Relaxed structures from a DFT study of Sn on Si's site at the Frank partial of interstitial type in Si (Fd-3m)

They can include metastable forms and reference structures, such as a clean host or a free molecule. Learned potentials proposed many of the starting structures, and made any amorphous part.

The defect in the dipole's cell (Si623Sn), relaxed in r2SCAN:
624
Lattice="20.0514 -20.3168 -0.0005 20.2121 20.3168 -0.0013 0 0 15.3992" pbc="T T T"
Si 25.357 -12.392 0.02
Si 18.646 -9.759 0.018
Si 14.113 -9.165 0.004
Si 20.893 -9.011 0.038
Si 14.13 -6.773 0.042
Si 25.558 6.786 0.04
Si 18.796 9.02 0.038
Si 25.577 9.178 0.002
Si 21.044 9.77 0.017
Si 14.337 12.398 0.019
Si 25.37 -10.049 0.057
Si 27.655 -9.519 0.101
Si 27.649 -7.137 0.115
Si 20.916 -6.661 0.078
Si 29.913 -6.549 0.125
Si 23.194 -5.973 0.098
Si 16.364 -5.9 0.066
Si 23.234 -3.597 0.137
Si 16.377 -3.519 0.116
Si 11.797 -2.813 0.119
Si 18.654 -2.739 0.126
Si 21.029 2.749 0.125
Si 27.89 2.816 0.112
Si 23.307 3.53 0.115
Si 16.447 3.605 0.137
Si 23.324 5.911 0.064
Si 16.492 5.98 0.098
Si 9.776 6.564 0.13
Si 18.77 6.669 0.077
Si 12.039 7.146 0.117
Si 12.036 9.528 0.1
Si 14.321 10.056 0.057
Si 29.934 -4.148 0.166
Si 25.519 -2.888 0.162
Si 18.702 -0.367 0.189
Si 20.975 0.377 0.189
Si 14.162 2.896 0.165
Si 9.758 4.167 0.175
Si 25.483 -0.465 0.284
Si 14.171 0.474 0.277
Si 11.912 -0.295 0.423
Si 27.738 0.29 0.408
Si 8.305 -1.34 1.473
Si 6.018 -1.136 1.598
Si 33.72 1.149 1.627
Si 31.454 1.44 1.624
Si 33.776 -1.115 1.694
Si 5.959 1.125 1.657
Si 3.85 1.956 1.74
Si 37.817 1.979 1.733
Si 22.095 18.349 1.733
Si 19.752 -19.147 1.751
Si 17.562 -15.995 1.838
Si 6.387 -4.769 1.841
Si 8.504 -3.636 1.84
Si 35.879 -1.947 1.762
Si 33.322 4.806 1.849
Si 22.133 16.007 1.836
Si 19.949 19.158 1.752
Si 24.12 -16.061 1.87
Si 19.757 -15.204 1.856
Si 26.442 -13.25 1.944
Si 13.086 -13.191 1.871
Si 19.754 -12.872 1.898
Si 15.269 -12.224 1.89
Si 21.988 -12.144 1.919
Si 15.273 -9.87 1.926
Si 10.806 -9.576 1.892
Si 17.5 -9.016 1.947
Si 10.853 -7.197 1.888
Si 33.339 -4.752 1.91
Si 35.631 -4.246 1.872
Si 31.194 3.72 1.87
Si 6.364 4.741 1.898
Si 28.837 7.209 1.885
Si 22.192 9.03 1.945
Si 28.884 9.589 1.889
Si 24.42 9.887 1.923
Si 17.705 12.154 1.919
Si 24.43 12.245 1.886
Si 19.939 12.884 1.897
Si 26.612 13.222 1.865
Si 19.939 15.215 1.854
Si 28.738 -10.438 2.029
Si 22.009 -9.808 1.96
Si 24.284 -9.181 1.984
Si 30.998 -7.488 2.036
Si 24.305 -6.817 2.018
Si 17.515 -6.656 1.987
Si 26.585 -6.197 2.043
Si 12.974 -6.033 1.97
Si 19.776 -5.882 2.006
Si 12.963 -3.595 2.034
Si 19.806 -3.519 2.047
Si 15.223 -2.737 2.048
Si 24.46 2.747 2.046
Si 19.877 3.529 2.046
Si 26.724 3.604 2.028
Si 19.912 5.893 2.005
Si 26.716 6.043 1.967
Si 13.105 6.21 2.045
Si 22.174 6.668 1.985
Si 15.385 6.828 2.019
Si 8.693 7.5 2.04
Si 15.408 9.19 1.984
Si 17.683 9.819 1.96
Si 10.952 10.449 2.028
Si 13.255 13.245 1.951
Si 26.622 -3.789 2.076
Si 28.902 -3.143 2.13
Si 22.092 -2.788 2.065
Si 22.106 -0.411 2.126
Si 17.563 0.422 2.122
Si 17.59 2.798 2.065
Si 10.791 3.159 2.134
Si 13.068 3.803 2.081
Si 15.299 -0.341 2.175
Si 24.366 0.353 2.181
Si 28.815 -0.703 2.414
Si 10.878 0.721 2.422
Si 8.83 -0.069 3.335
Si 30.859 0.078 3.379
Si 5.042 -1.927 3.545
Si 32.542 -1.584 3.592
Si 2.888 -1.159 3.649
Si 7.159 1.596 3.576
Si 34.69 1.941 3.568
Si 20.766 -18.343 3.681
Si 36.873 -1.143 3.681
Si 2.852 1.154 3.664
Si 36.839 1.17 3.662
Si 18.953 18.352 3.69
Si 20.835 -16 3.776
Si 23.051 -15.261 3.797
Si 16.473 -15.226 3.772
Si 16.433 -12.905 3.811
Si 23.079 -12.948 3.841
Si 18.645 -12.098 3.828
Si 11.952 -10.23 3.82
Si 9.705 -6.542 3.802
Si 5.184 -4.216 3.756
Si 9.727 -4.152 3.787
Si 32.251 -3.872 3.82
Si 7.447 3.882 3.819
Si 29.954 4.191 3.807
Si 34.519 4.231 3.762
Si 29.978 6.574 3.812
Si 32.121 7.724 3.8
Si 27.737 10.248 3.815
Si 21.05 12.111 3.825
Si 27.783 12.612 3.794
Si 23.263 12.919 3.807
Si 16.617 12.957 3.842
Si 23.228 15.24 3.766
Si 16.649 15.271 3.8
Si 18.866 16.01 3.777
Si 25.358 -12.39 3.869
Si 25.372 -10.046 3.906
Si 18.648 -9.758 3.868
Si 27.656 -9.516 3.95
Si 14.113 -9.164 3.854
Si 20.896 -9.009 3.888
Si 14.13 -6.773 3.892
Si 20.919 -6.658 3.927
Si 23.198 -5.969 3.947
Si 16.364 -5.899 3.916
Si 23.324 5.911 3.914
Si 16.491 5.98 3.948
Si 18.77 6.67 3.926
Si 25.559 6.785 3.888
Si 18.796 9.02 3.887
Si 25.577 9.178 3.85
Si 12.036 9.528 3.95
Si 21.044 9.77 3.866
Si 14.322 10.052 3.91
Si 14.339 12.393 3.875
Si 27.652 -7.133 3.965
Si 29.917 -6.552 3.976
Si 29.936 -4.154 4.02
Si 23.239 -3.593 3.986
Si 16.376 -3.519 3.966
Si 25.526 -2.883 4.011
Si 11.796 -2.812 3.969
Si 18.653 -2.739 3.976
Si 18.698 -0.367 4.041
Si 20.97 0.377 4.041
Si 21.029 2.75 3.975
Si 27.891 2.831 3.966
Si 14.161 2.896 4.015
Si 23.307 3.531 3.964
Si 16.447 3.605 3.987
Si 9.758 4.167 4.025
Si 9.776 6.564 3.98
Si 12.039 7.146 3.967
Si 25.512 -0.461 4.123
Si 14.17 0.474 4.127
Si 11.911 -0.295 4.273
Si 27.774 0.309 4.265
Si 8.307 -1.339 5.322
Si 31.397 1.353 5.341
Si 6.02 -1.136 5.447
Si 33.745 -1.113 5.52
Si 5.96 1.125 5.505
Si 33.687 1.148 5.457
Si 19.767 -19.147 5.608
Si 35.855 -1.946 5.595
Si 3.852 1.957 5.588
Si 37.836 1.982 5.594
Si 22.103 18.348 5.587
Si 19.959 19.159 5.609
Si 24.121 -16.06 5.719
Si 17.569 -15.993 5.69
Si 19.762 -15.202 5.707
Si 13.08 -13.208 5.719
Si 19.756 -12.871 5.749
Si 15.263 -12.232 5.739
Si 10.805 -9.573 5.743
Si 10.853 -7.195 5.738
Si 6.387 -4.768 5.69
Si 33.333 -4.731 5.748
Si 35.629 -4.246 5.721
Si 8.505 -3.635 5.689
Si 31.189 3.652 5.694
Si 6.365 4.742 5.747
Si 33.31 4.782 5.694
Si 28.83 7.223 5.743
Si 28.881 9.599 5.743
Si 24.43 12.245 5.735
Si 19.941 12.882 5.747
Si 26.612 13.224 5.714
Si 19.941 15.213 5.706
Si 22.135 16.006 5.686
Si 26.443 -13.249 5.793
Si 21.99 -12.142 5.769
Si 15.27 -9.875 5.776
Si 22.009 -9.807 5.81
Si 24.284 -9.18 5.833
Si 17.499 -9.019 5.796
Si 17.514 -6.657 5.837
Si 12.974 -6.032 5.821
Si 26.713 6.049 5.818
Si 22.173 6.669 5.834
Si 22.192 9.031 5.794
Si 15.409 9.189 5.836
Si 17.684 9.818 5.81
Si 24.42 9.888 5.772
Si 17.706 12.153 5.77
Si 13.252 13.26 5.794
Si 28.739 -10.436 5.878
Si 30.999 -7.488 5.887
Si 24.305 -6.816 5.868
Si 26.585 -6.197 5.892
Si 19.776 -5.882 5.855
Si 26.621 -3.789 5.926
Si 12.963 -3.595 5.884
Si 19.807 -3.519 5.896
Si 22.094 -2.787 5.913
Si 15.222 -2.737 5.898
Si 24.462 2.749 5.895
Si 17.589 2.798 5.915
Si 19.876 3.53 5.895
Si 26.722 3.611 5.881
Si 13.068 3.802 5.931
Si 19.911 5.894 5.854
Si 13.105 6.21 5.895
Si 15.386 6.826 5.87
Si 8.694 7.501 5.889
Si 10.953 10.449 5.878
Si 28.9 -3.144 5.978
Si 22.116 -0.411 5.969
Si 15.296 -0.341 6.025
Si 17.559 0.422 5.971
Si 24.382 0.353 6.02
Si 10.791 3.158 5.984
Si 28.812 -0.704 6.266
Si 10.877 0.721 6.272
Si 8.83 -0.069 7.186
Si 30.865 0.077 7.187
Si 5.049 -1.928 7.396
Si 32.542 -1.585 7.437
Si 7.158 1.596 7.426
Si 34.666 1.939 7.403
Si 20.778 -18.341 7.533
Si 2.897 -1.159 7.499
Si 36.852 -1.144 7.519
Si 2.861 1.154 7.515
Si 36.82 1.17 7.5
Si 18.939 18.353 7.533
Si 20.839 -15.999 7.626
Si 23.054 -15.261 7.647
Si 16.47 -15.228 7.62
Si 5.186 -4.217 7.607
Si 9.726 -4.15 7.638
Si 29.963 4.17 7.639
Si 34.514 4.228 7.609
Si 32.12 7.719 7.647
Si 27.781 12.618 7.645
Si 23.23 15.239 7.616
Si 16.647 15.273 7.649
Si 18.864 16.011 7.626
Si 16.431 -12.907 7.66
Si 23.08 -12.947 7.691
Si 25.359 -12.39 7.719
Si 18.644 -12.099 7.677
Si 11.952 -10.234 7.668
Si 18.647 -9.759 7.718
Si 14.113 -9.166 7.703
Si 20.895 -9.01 7.738
Si 14.13 -6.774 7.742
Si 9.704 -6.54 7.653
Si 32.249 -3.871 7.67
Si 7.446 3.882 7.669
Si 29.983 6.561 7.652
Si 25.555 6.789 7.738
Si 18.797 9.02 7.738
Si 25.575 9.182 7.701
Si 21.045 9.77 7.716
Si 27.733 10.256 7.666
Si 21.052 12.11 7.675
Si 14.336 12.401 7.72
Si 23.264 12.918 7.657
Si 16.615 12.959 7.691
Si 25.372 -10.047 7.756
Si 27.656 -9.516 7.799
Si 27.652 -7.134 7.814
Si 20.918 -6.659 7.776
Si 29.916 -6.552 7.826
Si 23.197 -5.97 7.796
Si 16.364 -5.9 7.765
Si 23.238 -3.594 7.835
Si 16.376 -3.52 7.815
Si 11.796 -2.812 7.819
Si 18.653 -2.739 7.824
Si 21.028 2.75 7.823
Si 27.891 2.829 7.815
Si 23.305 3.532 7.812
Si 16.447 3.604 7.837
Si 23.322 5.912 7.763
Si 16.492 5.979 7.798
Si 9.776 6.564 7.829
Si 18.77 6.669 7.776
Si 12.04 7.146 7.816
Si 12.036 9.528 7.799
Si 14.321 10.057 7.757
Si 29.934 -4.154 7.868
Si 25.523 -2.884 7.86
Si 18.699 -0.367 7.887
Si 20.97 0.377 7.883
Si 14.161 2.895 7.865
Si 9.758 4.167 7.875
Si 25.51 -0.462 7.971
Si 14.17 0.474 7.978
Si 11.911 -0.294 8.123
Si 27.771 0.309 8.111
Si 31.4 1.357 9.15
Si 8.307 -1.339 9.174
Si 6.021 -1.136 9.3
Si 33.688 1.149 9.305
Si 19.763 -19.147 9.45
Si 35.85 -1.946 9.443
Si 33.74 -1.113 9.369
Si 5.961 1.125 9.358
Si 3.853 1.956 9.442
Si 37.83 1.981 9.43
Si 22.102 18.348 9.431
Si 19.958 19.158 9.448
Si 17.568 -15.995 9.537
Si 6.387 -4.768 9.542
Si 8.505 -3.635 9.54
Si 31.187 3.651 9.538
Si 33.308 4.78 9.542
Si 22.135 16.006 9.535
Si 24.121 -16.06 9.57
Si 19.761 -15.203 9.555
Si 26.442 -13.25 9.643
Si 13.079 -13.21 9.568
Si 19.755 -12.872 9.598
Si 15.262 -12.233 9.588
Si 21.989 -12.144 9.619
Si 15.269 -9.876 9.625
Si 10.805 -9.573 9.59
Si 17.497 -9.02 9.646
Si 10.853 -7.195 9.587
Si 33.33 -4.73 9.599
Si 35.627 -4.246 9.571
Si 6.364 4.741 9.598
Si 28.831 7.221 9.581
Si 22.192 9.03 9.645
Si 28.881 9.598 9.587
Si 24.42 9.888 9.624
Si 17.706 12.154 9.618
Si 24.43 12.245 9.587
Si 19.941 12.882 9.596
Si 26.612 13.224 9.567
Si 13.25 13.26 9.644
Si 19.941 15.213 9.554
Si 28.738 -10.438 9.727
Si 22.008 -9.809 9.659
Si 24.283 -9.182 9.683
Si 30.998 -7.491 9.735
Si 24.302 -6.818 9.718
Si 17.513 -6.658 9.686
Si 26.583 -6.2 9.742
Si 12.974 -6.032 9.67
Si 19.774 -5.884 9.704
Si 12.963 -3.595 9.734
Si 19.804 -3.52 9.745
Si 15.223 -2.737 9.748
Si 24.457 2.748 9.743
Si 19.877 3.529 9.746
Si 26.718 3.612 9.726
Si 19.911 5.893 9.705
Si 26.712 6.049 9.665
Si 13.105 6.21 9.745
Si 22.173 6.669 9.685
Si 15.386 6.826 9.719
Si 8.694 7.5 9.739
Si 15.409 9.188 9.682
Si 17.684 9.818 9.659
Si 10.953 10.447 9.727
Si 26.617 -3.793 9.775
Si 28.895 -3.146 9.825
Si 22.09 -2.789 9.761
Si 22.105 -0.412 9.813
Si 17.563 0.421 9.821
Si 17.59 2.798 9.765
Si 10.791 3.159 9.834
Si 13.068 3.802 9.781
Si 15.298 -0.341 9.875
Si 24.364 0.352 9.858
Si 28.801 -0.704 10.107
Si 10.878 0.721 10.123
Si 8.831 -0.069 11.037
Si 30.862 0.084 10.993
Si 5.043 -1.927 11.246
Si 32.532 -1.583 11.286
Si 2.889 -1.159 11.349
Si 36.831 1.169 11.343
Si 7.16 1.596 11.277
Si 34.678 1.934 11.25
Si 20.767 -18.343 11.382
Si 36.867 -1.143 11.356
Si 2.852 1.154 11.365
Si 18.949 18.352 11.376
Si 20.834 -16.001 11.476
Si 23.05 -15.263 11.497
Si 16.47 -15.23 11.467
Si 16.43 -12.908 11.508
Si 23.078 -12.949 11.541
Si 18.642 -12.101 11.526
Si 11.951 -10.232 11.516
Si 9.705 -6.542 11.503
Si 5.184 -4.217 11.457
Si 9.727 -4.152 11.488
Si 32.242 -3.872 11.52
Si 7.446 3.882 11.519
Si 29.951 4.184 11.477
Si 34.516 4.224 11.454
Si 29.976 6.569 11.494
Si 32.118 7.721 11.494
Si 27.737 10.248 11.516
Si 21.05 12.111 11.526
Si 27.783 12.612 11.496
Si 23.263 12.919 11.508
Si 16.616 12.958 11.54
Si 23.229 15.24 11.466
Si 16.648 15.272 11.497
Si 18.865 16.01 11.473
Si 25.357 -12.392 11.569
Si 25.369 -10.05 11.606
Si 18.645 -9.76 11.567
Si 27.654 -9.52 11.648
Si 14.113 -9.165 11.553
Si 20.893 -9.012 11.587
Si 14.13 -6.773 11.591
Si 20.915 -6.662 11.626
Si 23.192 -5.974 11.646
Si 16.364 -5.9 11.615
Si 23.323 5.911 11.614
Si 16.492 5.98 11.647
Si 18.77 6.669 11.626
Si 25.558 6.787 11.589
Si 18.796 9.02 11.587
Si 25.577 9.179 11.551
Si 12.036 9.528 11.649
Si 21.044 9.77 11.567
Si 14.322 10.052 11.604
Si 14.338 12.393 11.564
Si 27.647 -7.139 11.664
Si 29.912 -6.558 11.674
Si 29.927 -4.163 11.712
Si 23.232 -3.598 11.683
Si 16.376 -3.52 11.666
Si 25.516 -2.892 11.708
Si 11.797 -2.812 11.669
Si 18.654 -2.739 11.675
Si 18.701 -0.367 11.738
Si 20.975 0.377 11.736
Si 21.029 2.749 11.674
Si 27.881 2.833 11.661
Si 14.162 2.896 11.715
Si 23.307 3.531 11.663
Si 16.447 3.604 11.687
Si 9.758 4.167 11.725
Si 9.776 6.564 11.679
Si 12.039 7.146 11.666
Si 25.478 -0.468 11.805
Si 14.171 0.474 11.827
Si 27.719 0.31 11.923
Si 11.912 -0.295 11.973
Si 31.42 1.434 12.887
Si 8.305 -1.34 13.024
Si 6.018 -1.136 13.149
Si 33.682 1.143 13.143
Si 33.758 -1.121 13.205
Si 5.959 1.125 13.207
Si 19.755 -19.148 13.303
Si 35.868 -1.945 13.277
Si 3.85 1.956 13.29
Si 37.82 1.978 13.286
Si 22.095 18.349 13.284
Si 19.949 19.158 13.301
Si 24.12 -16.061 13.42
Si 17.562 -15.997 13.388
Si 19.756 -15.205 13.405
Si 13.084 -13.197 13.415
Si 19.752 -12.875 13.448
Si 15.266 -12.227 13.437
Si 10.806 -9.576 13.441
Si 10.853 -7.197 13.437
Si 6.387 -4.769 13.391
Si 33.336 -4.748 13.437
Si 35.628 -4.244 13.417
Si 8.504 -3.636 13.39
Si 31.195 3.691 13.368
Si 6.363 4.741 13.447
Si 33.316 4.798 13.384
Si 28.837 7.21 13.437
Si 28.884 9.59 13.441
Si 24.43 12.244 13.436
Si 19.939 12.884 13.447
Si 26.613 13.222 13.416
Si 19.939 15.215 13.404
Si 22.133 16.007 13.385
Si 26.441 -13.25 13.493
Si 21.985 -12.148 13.469
Si 15.272 -9.871 13.475
Si 22.003 -9.814 13.509
Si 24.276 -9.19 13.533
Si 17.499 -9.017 13.496
Si 17.514 -6.656 13.536
Si 12.974 -6.033 13.52
Si 26.714 6.046 13.517
Si 22.174 6.668 13.535
Si 22.192 9.03 13.495
Si 15.408 9.19 13.533
Si 17.683 9.819 13.509
Si 24.42 9.887 13.473
Si 17.705 12.154 13.468
Si 13.253 13.247 13.486
Si 28.738 -10.438 13.578
Si 30.998 -7.489 13.585
Si 24.292 -6.83 13.568
Si 26.569 -6.218 13.592
Si 19.776 -5.883 13.555
Si 26.596 -3.818 13.624
Si 12.964 -3.595 13.584
Si 19.806 -3.519 13.596
Si 22.093 -2.789 13.613
Si 15.223 -2.737 13.598
Si 24.46 2.748 13.595
Si 17.59 2.798 13.615
Si 19.877 3.529 13.596
Si 26.721 3.609 13.581
Si 13.068 3.802 13.63
Si 19.912 5.893 13.554
Si 13.105 6.21 13.595
Si 15.386 6.827 13.569
Si 8.693 7.5 13.589
Si 10.952 10.448 13.578
Si 28.866 -3.18 13.665
Si 22.112 -0.412 13.669
Si 15.299 -0.341 13.724
Si 17.564 0.422 13.671
Si 24.376 0.352 13.719
Si 10.791 3.159 13.684
Si 28.628 -0.769 13.895
Si 10.877 0.72 13.972
Si 8.83 -0.069 14.885
Sn 30.822 0.077 14.917
Si 5.042 -1.927 15.095
Si 7.158 1.596 15.126
Si 34.646 1.944 15.097
Si 20.767 -18.343 15.231
Si 32.663 -1.685 15.157
Si 2.888 -1.159 15.198
Si 36.846 -1.143 15.216
Si 2.852 1.154 15.214
Si 36.804 1.171 15.196
Si 18.934 18.357 15.231
Si 20.834 -16.001 15.326
Si 23.05 -15.263 15.347
Si 16.465 -15.229 15.318
Si 5.183 -4.217 15.306
Si 9.727 -4.152 15.337
Si 29.974 4.153 15.338
Si 34.505 4.234 15.306
Si 32.122 7.718 15.346
Si 27.783 12.612 15.345
Si 23.228 15.24 15.316
Si 16.646 15.274 15.346
Si 18.862 16.013 15.324
Si 16.429 -12.907 15.359
Si 23.078 -12.949 15.391
Si 18.642 -12.1 15.376
Si 11.952 -10.234 15.367
Si 9.705 -6.543 15.352
Si 32.26 -3.933 15.374
Si 7.446 3.882 15.369
Si 29.988 6.549 15.35
Si 27.737 10.248 15.365
Si 21.05 12.111 15.375
Si 23.263 12.919 15.357
Si 16.615 12.96 15.39
